Relaxed structures: Im-3m Ta(100) on Pm-3m LaAlO3(100)

5 cells of Ta(100) on 4 of LaAlO3(100), with [012] along [010]; the film is strained by +2.5% and +2.5% in the plane and −3.4% along its normal. The learned potential PET-MAD placed the film on the substrate, for up to three pairs of terminations. DFT then relaxed up to 6 Å on each side of the interface, with the rest of the substrate held and the rest of the film rigid, and the same atoms of each slab alone.

The interface (Al20La20O60Ta35), relaxed in r2SCAN+rVV10:
135
Lattice="7.5497 0 0 0 7.5497 0 0 0 43.2" pbc="T T F"
O 5.663 3.775 6.711
O 1.887 1.883 8.017
La 3.934 3.773 8.005
La 7.397 3.777 8.003
O 1.878 5.673 8.017
O 5.656 1.515 8.165
O 5.662 6.032 8.167
La 3.807 -0.001 8.285
La 7.521 7.549 8.285
O 5.663 3.773 9.796
Al 1.887 1.929 9.948
Al 1.886 5.62 9.948
O 1.889 0 9.983
O 0 1.873 9.998
O 3.774 1.874 10.001
Al 5.662 1.863 10.027
O 0 5.674 10.002
O 3.774 5.673 9.998
Al 5.662 5.685 10.027
O 1.887 3.775 10.082
O 5.662 7.548 10.289
La 0.033 0.003 11.92
La 3.739 0.002 11.919
O 1.886 1.855 11.896
O 5.664 2.01 11.898
La 0.015 3.777 11.889
La 3.756 3.777 11.888
O 5.661 5.537 11.898
O 1.888 5.694 11.897
O 1.887 0 13.785
O 5.662 0 13.785
O 0 1.887 13.785
Al 1.887 1.887 13.785
O 3.775 1.887 13.785
Al 5.662 1.887 13.785
O 1.887 3.775 13.785
O 5.662 3.775 13.785
O 0 5.662 13.785
Al 1.887 5.662 13.785
O 3.775 5.662 13.785
Al 5.662 5.662 13.785
La 0 0 15.673
La 3.775 0 15.673
O 1.887 1.887 15.673
O 5.662 1.887 15.673
La 0 3.775 15.673
La 3.775 3.775 15.673
O 1.887 5.662 15.673
O 5.662 5.662 15.673
O 1.887 0 17.56
O 5.662 0 17.56
O 0 1.887 17.56
Al 1.887 1.887 17.56
O 3.775 1.887 17.56
Al 5.662 1.887 17.56
O 1.887 3.775 17.56
O 5.662 3.775 17.56
O 0 5.662 17.56
Al 1.887 5.662 17.56
O 3.775 5.662 17.56
Al 5.662 5.662 17.56
La 0 0 19.448
La 3.775 0 19.448
O 1.887 1.887 19.448
O 5.662 1.887 19.448
La 0 3.775 19.448
La 3.775 3.775 19.448
O 1.887 5.662 19.448
O 5.662 5.662 19.448
O 1.973 0.005 21.272
O 0.006 1.795 21.349
Al 1.915 1.871 21.33
Al 5.654 1.883 21.34
O 3.788 1.974 21.323
O 5.748 3.767 21.297
Al 1.888 5.691 21.334
Al 5.646 5.652 21.345
O 7.536 5.754 21.331
O 1.816 3.783 21.379
O 3.766 5.581 21.36
O 5.575 7.54 21.409
La 0.027 0.026 23.207
O 1.952 1.786 23.216
La 0.018 3.775 23.159
La 3.772 3.764 23.244
O 1.803 5.839 23.234
O 5.675 1.919 23.27
O 5.63 5.538 23.275
La 3.749 7.541 23.342
O 2.001 3.842 24.826
O 0.065 2.167 25.024
O 3.834 1.838 25.131
Al 5.827 1.771 25.111
Al 1.938 2.051 25.088
O 7.443 5.244 25.144
Al 5.612 5.559 25.128
Al 1.713 5.663 25.1
O 3.739 5.73 25.108
O 5.883 7.461 25.139
O 1.67 0.045 25.191
Ta 7.306 3.627 26.786
Ta 1.415 0.468 27.244
Ta 4.316 2.398 27.155
Ta 3.332 5.239 27.176
Ta 6.08 7.07 27.303
Ta 2.117 2.948 28.537
Ta 5.388 4.603 28.618
Ta 0.84 5.878 28.605
Ta 3.76 0.013 28.727
Ta 6.724 1.597 28.693
Ta 0.008 3.751 30.21
Ta 1.501 0.711 30.255
Ta 4.486 2.283 30.278
Ta 3.048 5.248 30.254
Ta 6.071 6.805 30.282
Ta 6.815 1.493 31.827
Ta 2.285 3.003 31.827
Ta 5.305 4.513 31.827
Ta 0.776 6.023 31.827
Ta 3.795 7.533 31.827
Ta 1.531 0.738 33.448
Ta 4.551 2.248 33.448
Ta 0.021 3.758 33.448
Ta 3.041 5.268 33.448
Ta 6.06 6.778 33.448
Ta 6.811 1.493 35.088
Ta 2.281 3.003 35.088
Ta 5.301 4.513 35.088
Ta 0.771 6.022 35.088
Ta 3.791 7.532 35.088
Ta 1.524 0.737 36.461
Ta 4.544 2.247 36.461
Ta 0.014 3.757 36.461
Ta 3.034 5.267 36.461
Ta 6.054 6.777 36.461

The strained slab of Im-3m Ta(100) alone (Ta35), relaxed in r2SCAN+rVV10:
35
Lattice="7.5497 0 0 0 7.5497 0 0 0 22.4" pbc="T T F"
Ta 1.516 0.7 6.582
Ta 4.536 2.21 6.581
Ta 0.006 3.72 6.581
Ta 3.026 5.23 6.581
Ta 6.046 6.74 6.581
Ta 6.802 1.455 7.945
Ta 2.272 2.965 7.944
Ta 5.292 4.475 7.944
Ta 0.762 5.985 7.944
Ta 3.782 7.495 7.944
Ta 1.519 0.7 9.566
Ta 4.538 2.21 9.566
Ta 0.009 3.72 9.566
Ta 3.028 5.23 9.566
Ta 6.048 6.74 9.566
Ta 6.805 1.455 11.197
Ta 2.275 2.965 11.197
Ta 5.295 4.475 11.197
Ta 0.765 5.985 11.197
Ta 3.785 7.495 11.197
Ta 1.52 0.7 12.817
Ta 4.54 2.21 12.817
Ta 0.011 3.72 12.817
Ta 3.03 5.23 12.817
Ta 6.05 6.74 12.817
Ta 6.801 1.454 14.457
Ta 2.271 2.964 14.457
Ta 5.291 4.474 14.457
Ta 0.761 5.984 14.457
Ta 3.781 7.494 14.457
Ta 1.514 0.699 15.83
Ta 4.534 2.209 15.83
Ta 0.004 3.719 15.83
Ta 3.024 5.229 15.83
Ta 6.044 6.739 15.83

The interface (Al20La20O60Ta35), relaxed in r2SCAN+rVV10:
135
Lattice="7.5497 0 0 0 7.5497 0 0 0 43.2" pbc="T T F"
Al 5.663 1.917 7.307
O 0.111 2.016 7.253
O 3.663 2.019 7.252
O 0.109 5.532 7.253
O 3.662 5.53 7.252
Al 5.663 5.633 7.307
O 5.662 7.549 7.264
Al 1.887 1.713 7.412
O 5.663 3.774 7.353
Al 1.886 5.838 7.413
O 1.888 0 7.542
La 3.849 0.001 9.133
La 7.475 0.002 9.133
O 5.661 1.831 9.149
La 3.841 3.777 9.127
La 7.483 3.776 9.128
O 5.661 5.715 9.149
O 1.887 2.134 9.156
O 1.887 5.41 9.155
O 1.886 7.548 10.922
Al 1.888 1.913 11.039
O 3.782 1.868 11.037
O 7.543 1.874 11.037
O 5.661 3.774 11.007
Al 1.888 5.634 11.039
O 3.781 5.678 11.037
O 7.543 5.672 11.037
Al 5.662 1.879 11.058
Al 5.662 5.668 11.057
O 5.666 7.549 11.067
O 1.892 3.774 11.173
La 0 0 12.92
La 3.775 0 12.92
O 1.887 1.887 12.92
O 5.662 1.887 12.92
La 0 3.775 12.92
La 3.775 3.775 12.92
O 1.887 5.662 12.92
O 5.662 5.662 12.92
O 1.887 0 14.807
O 5.662 0 14.807
O 0 1.887 14.807
Al 1.887 1.887 14.807
O 3.775 1.887 14.807
Al 5.662 1.887 14.807
O 1.887 3.775 14.807
O 5.662 3.775 14.807
O 0 5.662 14.807
Al 1.887 5.662 14.807
O 3.775 5.662 14.807
Al 5.662 5.662 14.807
La 0 0 16.695
La 3.775 0 16.695
O 1.887 1.887 16.695
O 5.662 1.887 16.695
La 0 3.775 16.695
La 3.775 3.775 16.695
O 1.887 5.662 16.695
O 5.662 5.662 16.695
O 1.887 0 18.582
O 5.662 0 18.582
O 0 1.887 18.582
Al 1.887 1.887 18.582
O 3.775 1.887 18.582
Al 5.662 1.887 18.582
O 1.887 3.775 18.582
O 5.662 3.775 18.582
O 0 5.662 18.582
Al 1.887 5.662 18.582
O 3.775 5.662 18.582
Al 5.662 5.662 18.582
O 1.875 1.91 20.473
O 5.661 1.905 20.476
La 0 3.776 20.458
La 3.776 3.775 20.48
O 1.875 5.621 20.475
O 5.689 5.662 20.478
La 3.778 7.549 20.461
La 7.546 7.547 20.479
O 5.667 0.014 22.341
O 3.765 1.891 22.343
O 3.788 5.661 22.322
O 1.887 7.533 22.281
Al 1.876 1.865 22.359
Al 5.65 1.897 22.373
O 7.535 1.885 22.372
O 1.891 3.759 22.413
O 5.659 3.79 22.391
O 0.012 5.662 22.404
Al 1.907 5.656 22.369
Al 5.663 5.678 22.379
La 3.768 0.022 24.154
La 7.534 3.768 24.164
O 1.847 1.729 24.288
O 5.607 1.929 24.342
La 3.723 3.767 24.287
O 1.991 5.692 24.315
O 5.665 5.752 24.342
La 0.035 7.536 24.264
O 1.797 3.627 26.104
Ta 5.742 6.334 26.443
Ta 1.789 1.338 26.47
Ta 5.114 2.086 26.462
Ta 2.533 5.659 26.483
Ta 7.504 3.973 27.104
Ta 3.818 0.163 27.959
Ta 0.688 6.378 28.149
Ta 6.944 1.47 28.163
Ta 2.484 3.214 28.192
Ta 5.097 4.561 28.202
Ta 3.003 5.502 29.731
Ta 1.627 0.946 29.756
Ta 4.623 2.338 29.778
Ta 6.009 6.899 29.763
Ta 0.052 3.934 29.874
Ta 3.812 0.161 31.347
Ta 6.832 1.671 31.347
Ta 2.302 3.18 31.347
Ta 5.322 4.69 31.347
Ta 0.792 6.2 31.347
Ta 1.547 0.916 32.968
Ta 4.567 2.426 32.968
Ta 0.037 3.936 32.968
Ta 3.057 5.446 32.968
Ta 6.077 6.955 32.968
Ta 3.807 0.16 34.608
Ta 6.827 1.67 34.608
Ta 2.297 3.18 34.608
Ta 5.317 4.69 34.608
Ta 0.787 6.2 34.608
Ta 1.541 0.914 35.981
Ta 4.561 2.424 35.981
Ta 0.031 3.934 35.981
Ta 3.051 5.444 35.981
Ta 6.071 6.954 35.981

The interface (Al20La20O60Ta35), relaxed in r2SCAN+rVV10:
135
Lattice="7.5497 0 0 0 7.5497 0 0 0 44.8" pbc="T T F"
O 5.934 1.886 7.208
O 5.935 5.662 7.209
La 7.214 0.001 7.419
La 7.213 3.775 7.419
O 1.81 0 8.899
O 1.813 3.774 8.901
O 0.097 1.887 9.054
Al 5.506 1.888 9.052
O 0.097 5.66 9.053
Al 5.505 5.664 9.051
O 5.719 0 9.192
Al 1.943 1.887 9.237
O 5.716 3.775 9.191
Al 1.943 5.662 9.237
O 3.734 1.888 9.293
O 3.733 5.665 9.292
La 3.81 0.002 10.983
La 7.515 0.005 11.017
O 1.842 1.884 11.038
O 5.708 1.887 11.005
La 3.811 3.779 10.981
La 7.513 3.778 11.017
O 1.843 5.661 11.038
O 5.706 5.66 11.005
O 1.887 0 12.903
O 5.662 0 12.903
O 0 1.887 12.903
Al 1.887 1.887 12.903
O 3.775 1.887 12.903
Al 5.662 1.887 12.903
O 1.887 3.775 12.903
O 5.662 3.775 12.903
O 0 5.662 12.903
Al 1.887 5.662 12.903
O 3.775 5.662 12.903
Al 5.662 5.662 12.903
La 0 0 14.79
La 3.775 0 14.79
O 1.887 1.887 14.79
O 5.662 1.887 14.79
La 0 3.775 14.79
La 3.775 3.775 14.79
O 1.887 5.662 14.79
O 5.662 5.662 14.79
O 1.887 0 16.678
O 5.662 0 16.678
O 0 1.887 16.678
Al 1.887 1.887 16.678
O 3.775 1.887 16.678
Al 5.662 1.887 16.678
O 1.887 3.775 16.678
O 5.662 3.775 16.678
O 0 5.662 16.678
Al 1.887 5.662 16.678
O 3.775 5.662 16.678
Al 5.662 5.662 16.678
La 0 0 18.565
La 3.775 0 18.565
O 1.887 1.887 18.565
O 5.662 1.887 18.565
La 0 3.775 18.565
La 3.775 3.775 18.565
O 1.887 5.662 18.565
O 5.662 5.662 18.565
O 5.644 0.002 20.444
O 3.77 1.908 20.437
Al 5.668 1.887 20.444
O 5.685 3.775 20.446
O 3.767 5.642 20.415
Al 5.662 5.665 20.445
O 1.905 0 20.463
O 0.008 1.869 20.473
Al 1.885 1.885 20.458
O 1.867 3.774 20.478
O 0.005 5.682 20.493
Al 1.886 5.664 20.459
La 3.747 0.002 22.316
O 5.61 1.888 22.319
La 3.746 3.773 22.306
O 5.558 5.667 22.315
La 0.042 0.008 22.394
O 1.954 1.87 22.38
La 0.029 3.769 22.386
O 1.978 5.677 22.377
O 7.513 5.656 24.034
Al 5.738 1.882 24.118
O 7.526 1.898 24.109
Al 5.729 5.677 24.108
O 1.945 -0.001 24.235
O 1.982 3.77 24.179
Al 1.76 1.903 24.329
O 5.604 3.786 24.303
Al 1.732 5.645 24.309
O 5.611 7.548 24.318
O 3.882 1.878 24.388
O 3.854 5.676 24.406
La 3.627 0.002 25.913
La 3.715 3.82 25.899
O 1.871 5.552 26.228
O 2.109 1.92 26.264
Ta 1.23 5.248 28.059
Ta 2.293 2.085 28.235
Ta 7.07 0.755 28.388
Ta 5.84 3.813 28.403
Ta 4.274 6.528 28.639
Ta 4.827 1.468 29.691
Ta 3.333 4.345 29.726
Ta 1.823 7.418 29.741
Ta 0.319 2.958 29.829
Ta 6.523 5.971 29.854
Ta 7.123 0.676 31.425
Ta 2.613 2.151 31.383
Ta 5.625 3.653 31.416
Ta 1.114 5.189 31.419
Ta 4.123 6.691 31.431
Ta 4.878 1.396 33.014
Ta 0.348 2.905 33.014
Ta 3.368 4.415 33.014
Ta 6.388 5.925 33.014
Ta 1.858 7.435 33.014
Ta 7.143 0.641 34.635
Ta 2.613 2.151 34.635
Ta 5.633 3.661 34.635
Ta 1.103 5.171 34.635
Ta 4.123 6.681 34.635
Ta 4.874 1.395 36.275
Ta 0.344 2.905 36.275
Ta 3.364 4.415 36.275
Ta 6.384 5.925 36.275
Ta 1.854 7.435 36.275
Ta 7.137 0.639 37.648
Ta 2.607 2.15 37.648
Ta 5.627 3.659 37.648
Ta 1.097 5.169 37.648
Ta 4.117 6.679 37.648
